Relaxed crystal structures

Zr2CuSi (Pmmn), relaxed in r2SCAN:
{"group": "Pmmn", "origin": 2, "cell": {"a": 3.764, "b": 3.759, "c": 10.114}, "sites": [["Zr", "2a", 0.25, 0.25, 0.1065], ["Zr", "2b", 0.25, 0.75, 0.3984], ["Cu", "2a", 0.25, 0.25, 0.8227], ["Si", "2b", 0.25, 0.75, 0.6777]]}

Zr2CuSi (Pmc21), relaxed in r2SCAN:
{"group": "Pmc2_1", "cell": {"a": 3.747, "b": 5.371, "c": 7.115}, "sites": [["Zr", "2a", 0, 0.8726, 0.178], ["Zr", "2b", 0.5, 0.6281, 0.8262], ["Si", "2a", 0, 0.3764, 0.0398], ["Cu", "2b", 0.5, 0.1215, 0.961]]}

Zr2CuSi (P4/mbm), relaxed in r2SCAN:
{"group": "P4/mbm", "cell": {"a": 7.039, "c": 11.381}, "sites": [["Zr", "8k", 0.1713, 0.6713, 0.1694], ["Zr", "4h", 0.1729, 0.6729, 0.5], ["Zr", "4e", 0, 0, 0.3444], ["Si", "8k", 0.3763, 0.8763, 0.3343], ["Cu", "4g", 0.3741, 0.8741, 0], ["Cu", "4e", 0, 0, 0.0956]]}

Zr2CuSi (P21/m), relaxed in r2SCAN:
{"group": "P2_1/m", "cell": {"a": 7.612, "b": 3.729, "c": 5.383, "beta": 110.56}, "sites": [["Zr", "2e", 0.9228, 0.25, 0.7061], ["Zr", "2e", 0.4321, 0.25, 0.7113], ["Cu", "2e", 0.2862, 0.25, 0.142], ["Si", "2e", 0.7885, 0.25, 0.1481]]}

Zr2CoSi (P21/m), no spin, relaxed in r2SCAN:
{"group": "P2_1/m", "cell": {"a": 7.406, "b": 3.711, "c": 5.392, "beta": 110.8}, "sites": [["Zr", "2e", 0.9112, 0.25, 0.7177], ["Zr", "2e", 0.443, 0.25, 0.7126], ["Co", "2e", 0.2876, 0.25, 0.1415], ["Si", "2e", 0.7896, 0.25, 0.1552]]}

Zr2CuSi (P21/m), relaxed in r2SCAN:
{"group": "P2_1/m", "cell": {"a": 10.758, "b": 3.936, "c": 10.113, "beta": 91.1}, "sites": [["Zr", "2e", 0.3681, 0.25, 0.4207], ["Zr", "2e", 0.8699, 0.25, 0.0775], ["Zr", "2e", 0.0419, 0.25, 0.3715], ["Zr", "2e", 0.5443, 0.25, 0.122], ["Zr", "2e", 0.2116, 0.25, 0.693], ["Zr", "2e", 0.7088, 0.25, 0.8137], ["Cu", "2e", 0.1301, 0.25, 0.1181], ["Cu", "2e", 0.6274, 0.25, 0.3807], ["Si", "2e", 0.4797, 0.25, 0.6816], ["Cu", "2e", 0.985, 0.25, 0.8232], ["Si", "2e", 0.3105, 0.25, -0.0172], ["Si", "2e", 0.8126, 0.25, 0.5122]]}

Zr2CuSi (Pnma), relaxed in r2SCAN:
{"group": "Pnma", "cell": {"a": 7.038, "b": 3.701, "c": 21.495}, "sites": [["Zr", "4c", 0.203, 0.75, 0.2254], ["Zr", "4c", 0.5468, 0.75, 0.1089], ["Zr", "4c", 0.0512, 0.75, 0.0622], ["Zr", "4c", 0.878, 0.25, 0.1662], ["Si", "4c", 0.4994, 0.25, 0.2077], ["Si", "4c", 0.2508, 0.25, 0.129], ["Cu", "4c", 0.7457, 0.25, 0.0413], ["Cu", "4c", 0.3773, 0.25, 0.023]]}

Zr2CuSi (I-4m2), relaxed in r2SCAN:
{"group": "I-4m2", "cell": {"a": 3.766, "c": 20.16}, "sites": [["Zr", "4f", 0, 0.5, 0.0525], ["Zr", "4e", 0, 0, 0.1986], ["Cu", "4f", 0, 0.5, 0.9115], ["Si", "4e", 0, 0, 0.3389]]}

Zr2CuSi (P21/c), relaxed in r2SCAN:
{"group": "P2_1/a", "cell": {"a": 7.156, "b": 7.071, "c": 11.121, "beta": 92.98}, "sites": [["Zr", "4e", 0.1463, 0.6862, 0.1663], ["Zr", "4e", 0.7969, 0.3467, 0.1637], ["Zr", "4e", 0.1731, 0.6732, 0.501], ["Zr", "4e", 0.9867, 0.0012, 0.3406], ["Si", "4e", 0.3649, 0.8751, 0.3344], ["Si", "4e", 0.6098, 0.123, 0.3293], ["Cu", "4e", 0.9292, 0.0166, 0.0861], ["Cu", "4e", 0.3864, 0.8673, -0.0052]]}

Zr2CuSi (I41md), relaxed in r2SCAN:
{"group": "I4_1md", "cell": {"a": 3.767, "c": 20.159}, "sites": [["Zr", "4a", 0, 0, 0.198], ["Zr", "4a", 0, 0, 0.8014], ["Si", "4a", 0, 0, 0.3381], ["Cu", "4a", 0, 0, 0.6606]]}

Zr2CuSi (Pnma), relaxed in r2SCAN:
{"group": "Pnma", "cell": {"a": 6.895, "b": 3.729, "c": 21.899}, "sites": [["Zr", "4c", 0.1616, 0.75, 0.2276], ["Zr", "4c", 0.5118, 0.75, 0.1099], ["Zr", "4c", 0.025, 0.75, 0.0612], ["Zr", "4c", 0.8384, 0.25, 0.1675], ["Si", "4c", 0.4577, 0.25, 0.2071], ["Cu", "4c", 0.2156, 0.25, 0.1289], ["Si", "4c", 0.7274, 0.25, 0.0434], ["Cu", "4c", 0.3596, 0.25, 0.0199]]}

Zr2CuSi (C2/m), relaxed in r2SCAN:
{"group": "C2/m", "cell": {"a": 9.963, "b": 3.716, "c": 7.685, "beta": 89.8}, "sites": [["Zr", "4i", 0.1475, 0.5, 0.8815], ["Zr", "4i", 0.147, 0.5, 0.3746], ["Si", "4i", 0.0734, 0, 0.1283], ["Cu", "4i", 0.0744, 0, 0.6274]]}

Zr2CuSi (Pnma), no spin, relaxed in r2SCAN:
{"group": "Pnma", "cell": {"a": 7.041, "b": 3.709, "c": 42.886}, "sites": [["Zr", "4c", 0.5175, 0.75, 0.097], ["Zr", "4c", 0.0302, 0.75, 0.0716], ["Zr", "4c", 0.8488, 0.25, 0.1256], ["Zr", "4c", 0.1745, 0.75, 0.1546], ["Zr", "4c", 0.6726, 0.75, 0.1797], ["Zr", "4c", 0.347, 0.25, 0.2085], ["Zr", "4c", 0.0215, 0.75, 0.2372], ["Zr", "4c", 0.6556, 0.75, 0.0197], ["Si", "4c", 0.4712, 0.25, 0.1455], ["Si", "4c", 0.2218, 0.25, 0.106], ["Si", "4c", 0.9682, 0.25, 0.1881], ["Si", "4c", 0.725, 0.25, 0.2287], ["Cu", "4c", 0.7318, 0.25, 0.0627], ["Cu", "4c", 0.3652, 0.25, 0.0528], ["Cu", "4c", 0.9982, 0.25, 0.0212], ["Cu", "4c", 0.2466, 0.75, 0.0213]]}

Zr2CuSi (Pnma), relaxed in r2SCAN:
{"group": "Pnma", "cell": {"a": 7.012, "b": 3.669, "c": 43.619}, "sites": [["Zr", "4c", 0.5388, 0.75, 0.0972], ["Zr", "4c", 0.0481, 0.75, 0.0731], ["Zr", "4c", 0.8656, 0.25, 0.1266], ["Zr", "4c", 0.1917, 0.75, 0.1565], ["Zr", "4c", 0.686, 0.75, 0.1804], ["Zr", "4c", 0.3626, 0.25, 0.2092], ["Zr", "4c", 0.0375, 0.75, 0.2375], ["Zr", "4c", 0.6638, 0.75, 0.0188], ["Si", "4c", 0.4862, 0.25, 0.146], ["Cu", "4c", 0.2445, 0.25, 0.1071], ["Si", "4c", 0.9848, 0.25, 0.1887], ["Si", "4c", 0.7408, 0.25, 0.2288], ["Si", "4c", 0.7547, 0.25, 0.0646], ["Cu", "4c", 0.3893, 0.25, 0.0529], ["Cu", "4c", 0.9956, 0.25, 0.021], ["Cu", "4c", 0.2529, 0.75, 0.0228]]}

Zr2CuSi (P42/nmc), relaxed in r2SCAN:
{"group": "P4_2/nmc", "origin": 1, "cell": {"a": 3.761, "c": 20.226}, "sites": [["Zr", "4c", 0, 0, 0.1969], ["Zr", "4d", 0, 0.5, 0.0508], ["Cu", "4c", 0, 0, 0.3387], ["Si", "4d", 0, 0.5, 0.9111]]}
